Relaxed structures from a DFT study of these cases:
- MoCl5 adsorbed on a full inhibitor layer of aniline (bound by aniline → aniline*; 1.8 per nm²) on bare Pt(111)
- MoCl5 adsorbed on a full inhibitor layer of aniline (bound by aniline → aniline*; 1.8 per nm²), less one molecule per cell, on bare Pt(111)
- the reaction MoCl5 → MoCl4* + Cl* at a full inhibitor layer of aniline (bound by aniline → aniline*; 1.8 per nm²), less one molecule per cell, on bare Pt(111)

They can include metastable forms and reference structures, such as a clean host or a free molecule. Learned potentials proposed many of the starting structures, and made any amorphous part.

A slab (C18Cl5H21MoN3Pt100, net moment 1.9 μB), relaxed in r2SCAN+rVV10 with the first 50 atoms held:
148
Lattice="13.878 0 0 -6.939 12.0187 0 0 0 27.5" pbc="T T F"
Pt 0 1.602 6
Pt 2.776 1.602 6
Pt 5.551 1.602 6
Pt 8.327 1.602 6
Pt 11.102 1.602 6
Pt -1.388 4.006 6
Pt 1.388 4.006 6
Pt 4.163 4.006 6
Pt 6.939 4.006 6
Pt 9.715 4.006 6
Pt -2.776 6.41 6
Pt 0 6.41 6
Pt 2.776 6.41 6
Pt 5.551 6.41 6
Pt 8.327 6.41 6
Pt -4.163 8.814 6
Pt -1.388 8.814 6
Pt 1.388 8.814 6
Pt 4.163 8.814 6
Pt 6.939 8.814 6
Pt -5.551 11.217 6
Pt -2.776 11.217 6
Pt 0 11.217 6
Pt 2.776 11.217 6
Pt 5.551 11.217 6
Pt 1.388 0.801 8.266
Pt 4.163 0.801 8.266
Pt 6.939 0.801 8.266
Pt 9.715 0.801 8.266
Pt 12.49 0.801 8.266
Pt 0 3.205 8.266
Pt 2.776 3.205 8.266
Pt 5.551 3.205 8.266
Pt 8.327 3.205 8.266
Pt 11.102 3.205 8.266
Pt -1.388 5.609 8.266
Pt 1.388 5.609 8.266
Pt 4.163 5.609 8.266
Pt 6.939 5.609 8.266
Pt 9.715 5.609 8.266
Pt -2.776 8.012 8.266
Pt 0 8.012 8.266
Pt 2.776 8.012 8.266
Pt 5.551 8.012 8.266
Pt 8.327 8.012 8.266
Pt -4.163 10.416 8.266
Pt -1.388 10.416 8.266
Pt 1.388 10.416 8.266
Pt 4.163 10.416 8.266
Pt 6.939 10.416 8.266
Pt -1.376 2.387 10.449
Pt 0.036 4.794 10.447
Pt 11.079 0.001 10.529
Pt 1.432 2.365 10.509
Pt 6.937 2.37 10.512
Pt 9.726 2.475 10.522
Pt 2.813 4.776 10.507
Pt 5.522 4.79 10.523
Pt 8.332 4.836 10.539
Pt -2.781 4.853 10.533
Pt -1.413 7.217 10.518
Pt 1.401 7.229 10.492
Pt 4.164 7.247 10.533
Pt 6.959 7.184 10.542
Pt -5.521 9.592 10.536
Pt 0.003 9.618 10.512
Pt 5.54 9.595 10.512
Pt -6.923 11.991 10.471
Pt 2.826 0.006 10.568
Pt 4.208 2.355 10.556
Pt -4.161 7.23 10.564
Pt 2.77 9.632 10.568
Pt -2.796 9.669 10.595
Pt -1.323 11.994 10.638
Pt 1.415 12.008 10.571
Pt -1.318 3.958 12.677
Pt 6.921 3.988 12.714
Pt 0.051 6.329 12.741
Pt -1.379 8.82 12.744
Pt 5.619 11.245 12.749
Pt -0.021 1.586 12.768
Pt 8.411 1.681 12.76
Pt 11.162 1.681 12.776
Pt 1.374 3.99 12.762
Pt 2.775 6.331 12.753
Pt 5.465 6.394 12.789
Pt 1.356 8.681 12.831
Pt 6.883 8.84 12.772
Pt -5.571 11.174 12.77
Pt 5.694 1.506 12.941
Pt 2.686 1.583 12.868
Pt 4.143 3.928 12.92
Pt 9.74 4.052 12.93
Pt -2.67 6.401 12.883
Pt 8.186 6.414 12.918
Pt 4.134 8.832 12.93
Pt 2.884 11.35 12.922
Pt -4.159 8.776 12.969
Pt 0.137 11.076 12.991
Pt -2.776 11.221 13.036
C 2.864 2.205 14.91
C 4.061 3.076 14.875
H -1.694 4.054 14.922
C 9.736 4.87 14.902
C -2.892 7.083 14.948
C -4.124 7.89 14.916
C 1.199 9.038 14.912
C 0.941 10.507 14.909
C 3.457 10.801 14.947
C 4.209 0.054 14.996
C 5.401 0.935 14.991
C 5.33 2.356 14.958
C -2.905 5.659 14.983
C 8.51 5.679 14.951
C 8.513 7.103 14.962
C 3.706 9.345 14.954
C 2.142 11.346 14.974
H -0.895 5.466 15.129
C 2.955 0.799 15.198
H 8.964 0.352 15.314
H 1.956 2.692 15.259
H 6.204 2.911 15.281
H 7.611 5.173 15.284
H -1.991 7.575 15.299
H 7.62 7.613 15.307
H 0.391 8.44 15.329
C 2.52 8.547 15.258
H 4.277 11.437 15.267
H 6.318 0.508 15.371
N -1.741 4.962 15.413
H 3.979 3.964 15.503
H 4.59 9.056 15.521
H 9.735 3.994 15.551
H -4.105 8.75 15.586
H 0.137 10.794 15.589
H -5.1 11.202 15.708
H -2.632 11.212 15.661
N 1.912 0.188 15.773
H 1.038 0.698 15.865
N 2.661 7.384 15.863
H 1.884 6.745 16.044
H 3.583 6.982 15.951
Cl -1.034 2.183 16.339
Cl 1.136 4.703 16.551
Mo -1.104 4.275 17.517
Cl -1.258 6.577 17.864
Cl 10.523 3.914 18.099
Cl -0.283 3.584 19.509

A slab (C18Cl5H21MoN3Pt100, net moment 1.9 μB), relaxed in r2SCAN+rVV10 with the first 50 atoms held:
148
Lattice="13.878 0 0 -6.939 12.0187 0 0 0 27.5" pbc="T T F"
Pt 0 1.602 6
Pt 2.776 1.602 6
Pt 5.551 1.602 6
Pt 8.327 1.602 6
Pt 11.102 1.602 6
Pt -1.388 4.006 6
Pt 1.388 4.006 6
Pt 4.163 4.006 6
Pt 6.939 4.006 6
Pt 9.715 4.006 6
Pt -2.776 6.41 6
Pt 0 6.41 6
Pt 2.776 6.41 6
Pt 5.551 6.41 6
Pt 8.327 6.41 6
Pt -4.163 8.814 6
Pt -1.388 8.814 6
Pt 1.388 8.814 6
Pt 4.163 8.814 6
Pt 6.939 8.814 6
Pt -5.551 11.217 6
Pt -2.776 11.217 6
Pt 0 11.217 6
Pt 2.776 11.217 6
Pt 5.551 11.217 6
Pt 1.388 0.801 8.266
Pt 4.163 0.801 8.266
Pt 6.939 0.801 8.266
Pt 9.715 0.801 8.266
Pt 12.49 0.801 8.266
Pt 0 3.205 8.266
Pt 2.776 3.205 8.266
Pt 5.551 3.205 8.266
Pt 8.327 3.205 8.266
Pt 11.102 3.205 8.266
Pt -1.388 5.609 8.266
Pt 1.388 5.609 8.266
Pt 4.163 5.609 8.266
Pt 6.939 5.609 8.266
Pt 9.715 5.609 8.266
Pt -2.776 8.012 8.266
Pt 0 8.012 8.266
Pt 2.776 8.012 8.266
Pt 5.551 8.012 8.266
Pt 8.327 8.012 8.266
Pt -4.163 10.416 8.266
Pt -1.388 10.416 8.266
Pt 1.388 10.416 8.266
Pt 4.163 10.416 8.266
Pt 6.939 10.416 8.266
Pt 12.494 2.388 10.433
Pt 0.033 4.798 10.442
Pt 1.434 2.37 10.501
Pt 6.931 2.368 10.519
Pt 9.715 2.473 10.518
Pt 2.814 4.779 10.506
Pt 5.516 4.788 10.529
Pt 8.315 4.842 10.54
Pt -2.801 4.853 10.524
Pt -1.417 7.202 10.512
Pt 1.404 7.229 10.494
Pt 4.169 7.246 10.537
Pt 6.96 7.197 10.545
Pt 0.013 9.611 10.511
Pt 5.549 9.593 10.511
Pt -6.91 11.986 10.493
Pt -4.114 12.011 10.543
Pt 4.147 12.016 10.524
Pt 4.207 2.353 10.552
Pt -4.176 7.243 10.558
Pt -5.512 9.643 10.635
Pt -2.784 9.646 10.585
Pt 2.776 9.629 10.567
Pt -1.313 11.991 10.613
Pt 1.423 12.007 10.572
Pt -0.053 1.61 12.731
Pt -1.336 3.968 12.656
Pt 6.902 3.98 12.724
Pt 0.05 6.331 12.748
Pt -1.349 8.771 12.746
Pt 5.618 11.242 12.741
Pt 2.686 1.555 12.801
Pt 8.402 1.68 12.764
Pt 11.147 1.687 12.769
Pt 1.361 3.998 12.753
Pt 2.772 6.324 12.757
Pt 5.455 6.379 12.801
Pt 1.373 8.673 12.84
Pt 6.856 8.81 12.792
Pt 5.691 1.507 12.944
Pt 4.122 3.918 12.95
Pt 9.714 4.048 12.914
Pt -2.674 6.375 12.885
Pt 8.174 6.407 12.929
Pt 4.129 8.831 12.934
Pt -5.542 11.119 12.925
Pt -2.697 11.147 12.93
Pt 2.882 11.354 12.916
Pt -4.13 8.716 13
Pt 0.153 11.067 12.986
C 2.867 0.716 14.821
C 2.764 2.141 14.875
C 3.958 3.011 14.895
H -1.801 3.903 14.948
C 9.692 4.821 14.9
C -4.091 7.832 14.941
C 1.218 9.051 14.92
C 0.952 10.518 14.908
C 3.468 10.825 14.942
C -2.792 12.012 14.867
C 5.321 0.88 14.973
C 5.234 2.3 14.973
H -0.939 5.297 15.022
C -2.932 5.572 15.001
C 8.483 5.656 14.956
C -2.876 6.994 14.976
C 8.525 7.078 14.98
C 3.722 9.37 14.956
C 2.15 11.363 14.969
N -5.246 11.914 14.967
H 1.824 2.574 15.204
H 0.876 0.441 15.268
H 8.966 0.369 15.303
H 6.092 2.857 15.331
H 7.572 5.167 15.282
H -1.965 7.455 15.342
H 7.645 7.609 15.326
H 0.412 8.451 15.34
C 2.541 8.572 15.27
H 4.284 11.469 15.259
H 6.221 0.449 15.387
N -1.777 4.837 15.389
H 3.86 3.882 15.542
H 9.665 3.925 15.52
H 4.61 9.087 15.52
H -4.051 8.687 15.617
H 0.147 10.804 15.586
H -5.094 11.139 15.607
H -2.777 11.159 15.551
N 2.684 7.418 15.894
H 3.604 7.01 15.969
H 1.901 6.786 16.056
Cl 1.072 4.718 16.232
Cl -0.791 1.954 16.287
Mo -0.951 4.169 17.436
Cl 10.714 3.73 17.922
Cl -1.133 6.452 18.047
Cl 0.078 3.484 19.334

A slab (C18H21N3Pt100), relaxed in r2SCAN+rVV10 with the first 50 atoms held:
142
Lattice="13.878 0 0 -6.939 12.0187 0 0 0 22.5" pbc="T T F"
Pt 0 1.602 6
Pt 2.776 1.602 6
Pt 5.551 1.602 6
Pt 8.327 1.602 6
Pt 11.102 1.602 6
Pt -1.388 4.006 6
Pt 1.388 4.006 6
Pt 4.163 4.006 6
Pt 6.939 4.006 6
Pt 9.715 4.006 6
Pt -2.776 6.41 6
Pt 0 6.41 6
Pt 2.776 6.41 6
Pt 5.551 6.41 6
Pt 8.327 6.41 6
Pt -4.163 8.814 6
Pt -1.388 8.814 6
Pt 1.388 8.814 6
Pt 4.163 8.814 6
Pt 6.939 8.814 6
Pt -5.551 11.217 6
Pt -2.776 11.217 6
Pt 0 11.217 6
Pt 2.776 11.217 6
Pt 5.551 11.217 6
Pt 1.388 0.801 8.266
Pt 4.163 0.801 8.266
Pt 6.939 0.801 8.266
Pt 9.715 0.801 8.266
Pt 12.49 0.801 8.266
Pt 0 3.205 8.266
Pt 2.776 3.205 8.266
Pt 5.551 3.205 8.266
Pt 8.327 3.205 8.266
Pt 11.102 3.205 8.266
Pt -1.388 5.609 8.266
Pt 1.388 5.609 8.266
Pt 4.163 5.609 8.266
Pt 6.939 5.609 8.266
Pt 9.715 5.609 8.266
Pt -2.776 8.012 8.266
Pt 0 8.012 8.266
Pt 2.776 8.012 8.266
Pt 5.551 8.012 8.266
Pt 8.327 8.012 8.266
Pt -4.163 10.416 8.266
Pt -1.388 10.416 8.266
Pt 1.388 10.416 8.266
Pt 4.163 10.416 8.266
Pt 6.939 10.416 8.266
Pt 2.833 0.001 10.534
Pt -1.385 2.419 10.481
Pt 1.432 2.378 10.508
Pt 6.939 2.372 10.544
Pt 9.717 2.41 10.486
Pt -2.771 4.815 10.513
Pt 0 4.788 10.497
Pt 2.81 4.765 10.498
Pt 8.314 4.808 10.483
Pt -4.167 7.231 10.488
Pt -1.394 7.215 10.495
Pt 1.398 7.204 10.501
Pt 4.183 7.219 10.539
Pt 6.947 7.2 10.507
Pt 0.022 9.604 10.535
Pt 5.557 9.586 10.54
Pt -6.92 12.006 10.491
Pt 4.16 11.994 10.528
Pt 4.214 2.359 10.552
Pt 5.527 4.776 10.555
Pt -5.534 9.65 10.563
Pt 2.788 9.603 10.562
Pt -2.753 9.662 10.551
Pt -1.296 12.003 10.613
Pt 1.431 11.988 10.584
Pt -0.045 1.624 12.728
Pt 2.805 6.309 12.721
Pt 2.696 1.582 12.793
Pt 8.426 1.673 12.786
Pt 11.143 1.66 12.765
Pt 1.35 4.025 12.758
Pt 6.998 4.033 12.779
Pt 9.714 4.038 12.787
Pt -0.03 6.35 12.784
Pt -2.801 6.407 12.791
Pt 5.578 6.374 12.81
Pt 8.337 6.402 12.804
Pt -1.409 8.723 12.792
Pt 1.369 8.658 12.826
Pt -4.134 8.752 12.82
Pt 6.966 8.754 12.815
Pt 5.648 11.222 12.755
Pt 5.728 1.536 12.946
Pt -1.401 4.021 12.851
Pt 4.19 8.797 12.91
Pt -5.517 11.123 12.855
Pt -2.668 11.144 12.909
Pt 2.899 11.31 12.922
Pt 4.17 3.932 12.954
Pt 0.152 11.059 12.986
C 4.189 -0.001 14.842
C 2.902 0.707 14.793
C 2.784 2.135 14.858
C 3.974 3.018 14.89
C 1.136 9.04 14.919
C 3.651 9.242 14.93
C 0.929 10.509 14.909
C 3.454 10.702 14.942
N -5.186 11.869 14.918
C 5.354 0.895 14.962
C 5.255 2.314 14.972
C 2.163 11.302 14.972
H 11.208 3.985 15.07
N -1.666 4.166 15.068
C 2.432 8.468 15.13
H 0.912 0.348 15.205
H 1.838 2.561 15.176
H -1.506 5.159 15.211
H 9.017 0.313 15.307
H 6.107 2.883 15.326
H 0.297 8.453 15.285
H 4.308 11.296 15.252
H 6.258 0.47 15.371
H 1.758 6.597 15.407
H 3.425 6.746 15.399
H 11.792 1.598 15.464
H 3.879 3.882 15.548
H 4.503 8.892 15.513
H -5.014 11.064 15.513
H -2.733 11.157 15.517
N 2.544 7.203 15.618
H 0.14 10.826 15.592
C -0.946 3.342 15.965
C 12.59 1.995 16.088
H 0.366 4.913 16.613
C 0.105 3.865 16.715
C -0.595 1.19 16.981
H 12.999 0.147 17.088
C 0.799 3.049 17.601
C 0.453 1.709 17.741
H 1.611 3.465 18.186
H 0.988 1.077 18.438

A slab (C18Cl5H21MoN3Pt100), relaxed in r2SCAN+rVV10 with the first 50 atoms held:
148
Lattice="13.878 0 0 -6.939 12.0187 0 0 0 27.5" pbc="T T F"
Pt 0 1.602 6
Pt 2.776 1.602 6
Pt 5.551 1.602 6
Pt 8.327 1.602 6
Pt 11.102 1.602 6
Pt -1.388 4.006 6
Pt 1.388 4.006 6
Pt 4.163 4.006 6
Pt 6.939 4.006 6
Pt 9.715 4.006 6
Pt -2.776 6.41 6
Pt 0 6.41 6
Pt 2.776 6.41 6
Pt 5.551 6.41 6
Pt 8.327 6.41 6
Pt -4.163 8.814 6
Pt -1.388 8.814 6
Pt 1.388 8.814 6
Pt 4.163 8.814 6
Pt 6.939 8.814 6
Pt -5.551 11.217 6
Pt -2.776 11.217 6
Pt 0 11.217 6
Pt 2.776 11.217 6
Pt 5.551 11.217 6
Pt 1.388 0.801 8.266
Pt 4.163 0.801 8.266
Pt 6.939 0.801 8.266
Pt 9.715 0.801 8.266
Pt 12.49 0.801 8.266
Pt 0 3.205 8.266
Pt 2.776 3.205 8.266
Pt 5.551 3.205 8.266
Pt 8.327 3.205 8.266
Pt 11.102 3.205 8.266
Pt -1.388 5.609 8.266
Pt 1.388 5.609 8.266
Pt 4.163 5.609 8.266
Pt 6.939 5.609 8.266
Pt 9.715 5.609 8.266
Pt -2.776 8.012 8.266
Pt 0 8.012 8.266
Pt 2.776 8.012 8.266
Pt 5.551 8.012 8.266
Pt 8.327 8.012 8.266
Pt -4.163 10.416 8.266
Pt -1.388 10.416 8.266
Pt 1.388 10.416 8.266
Pt 4.163 10.416 8.266
Pt 6.939 10.416 8.266
Pt 2.817 0.005 10.532
Pt -1.387 2.404 10.459
Pt 1.422 2.384 10.498
Pt 4.209 2.368 10.538
Pt 6.936 2.382 10.518
Pt 9.717 2.417 10.478
Pt -2.782 4.827 10.489
Pt 0.002 4.812 10.484
Pt 2.799 4.776 10.509
Pt 8.32 4.835 10.493
Pt -1.393 7.215 10.508
Pt 1.371 7.205 10.53
Pt 6.934 7.211 10.523
Pt -4.172 7.257 10.513
Pt -0.001 9.616 10.52
Pt 2.784 9.602 10.54
Pt -6.916 12.006 10.504
Pt 4.162 11.995 10.528
Pt 5.518 4.802 10.566
Pt 4.176 7.218 10.571
Pt 5.565 9.582 10.555
Pt -5.546 9.651 10.597
Pt -2.8 9.655 10.573
Pt -1.313 12.005 10.595
Pt 1.424 11.991 10.569
Pt -0.075 1.646 12.744
Pt 1.312 4.015 12.74
Pt 7.005 4.02 12.746
Pt 2.754 6.331 12.747
Pt 2.678 1.597 12.786
Pt 8.418 1.684 12.767
Pt 11.135 1.682 12.78
Pt -1.434 3.999 12.77
Pt 9.728 4.046 12.794
Pt -2.81 6.393 12.784
Pt 8.323 6.396 12.826
Pt 1.342 8.7 12.805
Pt -1.443 8.764 12.76
Pt 5.638 11.235 12.753
Pt 5.715 1.575 12.921
Pt 4.11 3.922 12.928
Pt -0.069 6.344 12.857
Pt 5.518 6.362 12.869
Pt 4.139 8.848 12.899
Pt 6.935 8.786 12.902
Pt -5.521 11.186 12.886
Pt -2.677 11.196 12.892
Pt 2.879 11.346 12.905
Pt -4.181 8.761 12.964
Pt 0.134 11.095 12.968
C 4.223 0.049 14.84
C 2.916 0.714 14.808
C 2.766 2.139 14.863
C 3.937 3.043 14.887
C 1.143 9.083 14.887
C 3.656 9.311 14.929
C 0.926 10.551 14.89
C 3.442 10.767 14.934
N -5.142 11.847 14.912
C 5.369 0.965 14.954
C 5.236 2.38 14.963
Mo 8.155 7.81 15.023
C 2.148 11.359 14.96
H 1.818 2.549 15.2
Cl -0.369 6.091 15.189
Cl 5.934 6.493 15.238
C 2.449 8.536 15.188
H 4.29 11.37 15.238
H 0.92 0.266 15.25
H 8.996 0.37 15.292
H 6.074 2.975 15.31
H 0.31 8.5 15.267
H 6.283 0.562 15.364
H 3.823 3.921 15.523
H 4.537 8.986 15.481
H -4.921 11.003 15.45
H -2.676 11.185 15.481
H 12.558 1.391 15.621
H 0.123 10.857 15.562
H 1.732 6.727 15.75
N 2.557 7.327 15.728
H 3.475 6.9 15.769
Cl -3.804 8.891 15.892
Cl 9.018 5.88 15.968
N 13.277 0.918 16.156
H -0.597 3.579 16.211
Cl 6.946 9.434 16.27
H 12.977 0.028 16.53
C 0.083 3.116 16.919
C 0.13 1.726 17.037
H 0.872 4.98 17.592
C 0.928 3.902 17.691
C 1.017 1.137 17.943
H 1.051 0.055 18.034
C 1.823 3.321 18.584
C 1.854 1.935 18.709
H 2.477 3.939 19.186
H 2.537 1.469 19.409

A slab (C12Cl5H14MoN2Pt100, net moment 0.2 μB), relaxed in r2SCAN+rVV10 with the first 50 atoms held:
134
Lattice="13.878 0 0 -6.939 12.0187 0 0 0 25" pbc="T T F"
Pt 0 1.602 6
Pt 2.776 1.602 6
Pt 5.551 1.602 6
Pt 8.327 1.602 6
Pt 11.102 1.602 6
Pt -1.388 4.006 6
Pt 1.388 4.006 6
Pt 4.163 4.006 6
Pt 6.939 4.006 6
Pt 9.715 4.006 6
Pt -2.776 6.41 6
Pt 0 6.41 6
Pt 2.776 6.41 6
Pt 5.551 6.41 6
Pt 8.327 6.41 6
Pt -4.163 8.814 6
Pt -1.388 8.814 6
Pt 1.388 8.814 6
Pt 4.163 8.814 6
Pt 6.939 8.814 6
Pt -5.551 11.217 6
Pt -2.776 11.217 6
Pt 0 11.217 6
Pt 2.776 11.217 6
Pt 5.551 11.217 6
Pt 1.388 0.801 8.266
Pt 4.163 0.801 8.266
Pt 6.939 0.801 8.266
Pt 9.715 0.801 8.266
Pt 12.49 0.801 8.266
Pt 0 3.205 8.266
Pt 2.776 3.205 8.266
Pt 5.551 3.205 8.266
Pt 8.327 3.205 8.266
Pt 11.102 3.205 8.266
Pt -1.388 5.609 8.266
Pt 1.388 5.609 8.266
Pt 4.163 5.609 8.266
Pt 6.939 5.609 8.266
Pt 9.715 5.609 8.266
Pt -2.776 8.012 8.266
Pt 0 8.012 8.266
Pt 2.776 8.012 8.266
Pt 5.551 8.012 8.266
Pt 8.327 8.012 8.266
Pt -4.163 10.416 8.266
Pt -1.388 10.416 8.266
Pt 1.388 10.416 8.266
Pt 4.163 10.416 8.266
Pt 6.939 10.416 8.266
Pt 2.811 0.002 10.518
Pt 11.075 0.005 10.532
Pt -1.37 2.39 10.472
Pt 1.433 2.371 10.514
Pt 6.947 2.37 10.489
Pt 9.735 2.469 10.529
Pt -2.759 4.827 10.546
Pt 0.059 4.77 10.501
Pt 2.796 4.771 10.52
Pt 5.529 4.808 10.498
Pt 8.349 4.835 10.528
Pt -4.151 7.208 10.547
Pt -1.399 7.189 10.505
Pt 1.379 7.233 10.493
Pt 6.969 7.195 10.521
Pt 4.152 7.257 10.506
Pt -5.522 9.588 10.54
Pt -0.003 9.614 10.507
Pt 5.534 9.602 10.516
Pt 6.948 11.992 10.468
Pt 4.222 2.381 10.571
Pt -2.799 9.639 10.572
Pt 2.763 9.635 10.564
Pt -1.339 11.989 10.634
Pt 1.409 12.005 10.559
Pt 8.399 1.669 12.737
Pt -1.326 3.961 12.743
Pt 6.942 3.977 12.682
Pt 2.77 6.366 12.71
Pt 5.474 6.454 12.738
Pt -1.379 8.777 12.732
Pt 2.787 1.549 12.819
Pt 0.019 1.564 12.762
Pt 11.18 1.666 12.794
Pt 0.044 6.325 12.774
Pt 1.34 8.705 12.834
Pt 6.877 8.851 12.769
Pt -5.56 11.18 12.764
Pt 5.62 11.25 12.759
Pt 5.64 1.527 12.938
Pt 1.392 3.944 12.867
Pt 4.198 3.975 12.887
Pt 9.749 4.039 12.941
Pt -2.669 6.389 12.871
Pt 8.184 6.396 12.895
Pt 4.12 8.862 12.93
Pt -2.808 11.126 12.914
Pt 2.868 11.351 12.919
Pt -4.173 8.704 12.958
Pt 0.085 11.107 12.957
C 9.598 4.783 14.938
C 8.405 5.649 14.932
C -2.92 6.917 14.932
C 8.483 7.071 14.95
C -4.119 7.794 14.897
C 1.063 9.115 14.914
C 3.581 9.309 14.949
C 0.856 10.585 14.895
Mo 3.854 2.219 15.023
C 3.381 10.772 14.955
C 2.089 11.371 14.963
Cl 1.559 3.377 15.209
H 7.471 5.181 15.232
C -3.022 5.501 15.163
C 2.357 8.539 15.176
Cl -3.214 11.682 15.209
H 8.938 0.383 15.29
Cl 6.208 1.728 15.329
H -2.015 7.387 15.309
H 7.611 7.63 15.274
H 0.22 8.537 15.286
H 4.228 11.37 15.276
Cl 4.574 4.539 15.364
H 9.49 3.885 15.547
H -4.058 8.68 15.532
H 4.431 8.971 15.541
H 0.034 10.948 15.515
H -1.981 3.817 15.569
H -1.071 5.234 15.636
H 3.337 6.811 15.633
N -1.991 4.821 15.706
H 1.649 6.699 15.653
N 2.455 7.307 15.696
Cl 3.527 2.035 17.332

A slab (C12Cl5H14MoN2Pt100, net moment 1 μB), relaxed in r2SCAN+rVV10 with the first 50 atoms held:
134
Lattice="13.878 0 0 -6.939 12.0187 0 0 0 25" pbc="T T F"
Pt 0 1.602 6
Pt 2.776 1.602 6
Pt 5.551 1.602 6
Pt 8.327 1.602 6
Pt 11.102 1.602 6
Pt -1.388 4.006 6
Pt 1.388 4.006 6
Pt 4.163 4.006 6
Pt 6.939 4.006 6
Pt 9.715 4.006 6
Pt -2.776 6.41 6
Pt 0 6.41 6
Pt 2.776 6.41 6
Pt 5.551 6.41 6
Pt 8.327 6.41 6
Pt -4.163 8.814 6
Pt -1.388 8.814 6
Pt 1.388 8.814 6
Pt 4.163 8.814 6
Pt 6.939 8.814 6
Pt -5.551 11.217 6
Pt -2.776 11.217 6
Pt 0 11.217 6
Pt 2.776 11.217 6
Pt 5.551 11.217 6
Pt 1.388 0.801 8.266
Pt 4.163 0.801 8.266
Pt 6.939 0.801 8.266
Pt 9.715 0.801 8.266
Pt 12.49 0.801 8.266
Pt 0 3.205 8.266
Pt 2.776 3.205 8.266
Pt 5.551 3.205 8.266
Pt 8.327 3.205 8.266
Pt 11.102 3.205 8.266
Pt -1.388 5.609 8.266
Pt 1.388 5.609 8.266
Pt 4.163 5.609 8.266
Pt 6.939 5.609 8.266
Pt 9.715 5.609 8.266
Pt -2.776 8.012 8.266
Pt 0 8.012 8.266
Pt 2.776 8.012 8.266
Pt 5.551 8.012 8.266
Pt 8.327 8.012 8.266
Pt -4.163 10.416 8.266
Pt -1.388 10.416 8.266
Pt 1.388 10.416 8.266
Pt 4.163 10.416 8.266
Pt 6.939 10.416 8.266
Pt 11.078 0.028 10.538
Pt 4.18 2.349 10.532
Pt -1.355 2.384 10.487
Pt 6.963 2.391 10.479
Pt -2.783 4.822 10.541
Pt 0.038 4.797 10.469
Pt 2.781 4.791 10.494
Pt 5.545 4.793 10.48
Pt -1.408 7.196 10.491
Pt 4.167 7.247 10.515
Pt 6.957 7.176 10.517
Pt 9.697 7.195 10.545
Pt 1.397 7.253 10.499
Pt -2.801 9.595 10.52
Pt 0.022 9.626 10.515
Pt 5.536 9.595 10.489
Pt -6.915 12.002 10.484
Pt 8.359 0.014 10.572
Pt 1.446 2.389 10.55
Pt 9.768 2.456 10.62
Pt 8.337 4.812 10.563
Pt -5.527 9.606 10.551
Pt 2.775 9.65 10.56
Pt -4.147 12.008 10.579
Pt -1.324 11.973 10.555
Pt -1.332 4.036 12.699
Pt 0.036 6.385 12.733
Pt 2.785 6.37 12.726
Pt -1.371 8.82 12.722
Pt 6.855 8.79 12.733
Pt 5.6 11.213 12.69
Pt 0.043 1.587 12.763
Pt 5.606 1.563 12.793
Pt 8.326 1.688 12.799
Pt 1.424 4.016 12.839
Pt 4.183 3.991 12.77
Pt 6.874 3.957 12.761
Pt 5.464 6.391 12.783
Pt -2.7 11.17 12.799
Pt 11.192 1.722 12.916
Pt -2.676 6.419 12.851
Pt 8.171 6.394 12.909
Pt -4.124 8.724 12.933
Pt 1.339 8.749 12.852
Pt 4.11 8.833 12.916
Pt -5.528 11.11 12.855
Pt 2.847 11.366 12.907
Pt 2.843 1.554 12.957
Pt 9.702 4.081 12.99
Pt 0.065 11.193 12.991
C -2.92 6.923 14.911
C 8.488 7.143 14.941
C -4.097 7.832 14.876
C 1.02 9.19 14.924
C 3.547 9.283 14.923
C 0.868 10.667 14.91
C 3.402 10.747 14.931
C 9.547 4.825 14.984
C 8.374 5.722 14.958
C 2.137 11.402 14.96
Mo 0.854 1.599 15.187
Cl 12.065 1.677 15.247
C -3.069 5.525 15.239
C 2.293 8.559 15.15
Cl -6.046 11.177 15.229
H 4.272 11.311 15.246
H 9.043 0.413 15.303
Cl 1.088 4.069 15.272
H 7.431 5.287 15.271
H -2.007 7.379 15.288
H 7.631 7.732 15.252
H 0.158 8.64 15.291
Cl 3.222 1.533 15.379
H -4.016 8.72 15.506
H 4.38 8.918 15.523
H 9.412 3.93 15.592
H 3.218 6.807 15.556
H 0.081 11.052 15.559
H 1.534 6.742 15.651
N 2.358 7.326 15.687
H -2.09 3.851 15.848
N -2.079 4.868 15.836
H -1.153 5.271 15.854
Cl 0.475 1.63 17.499
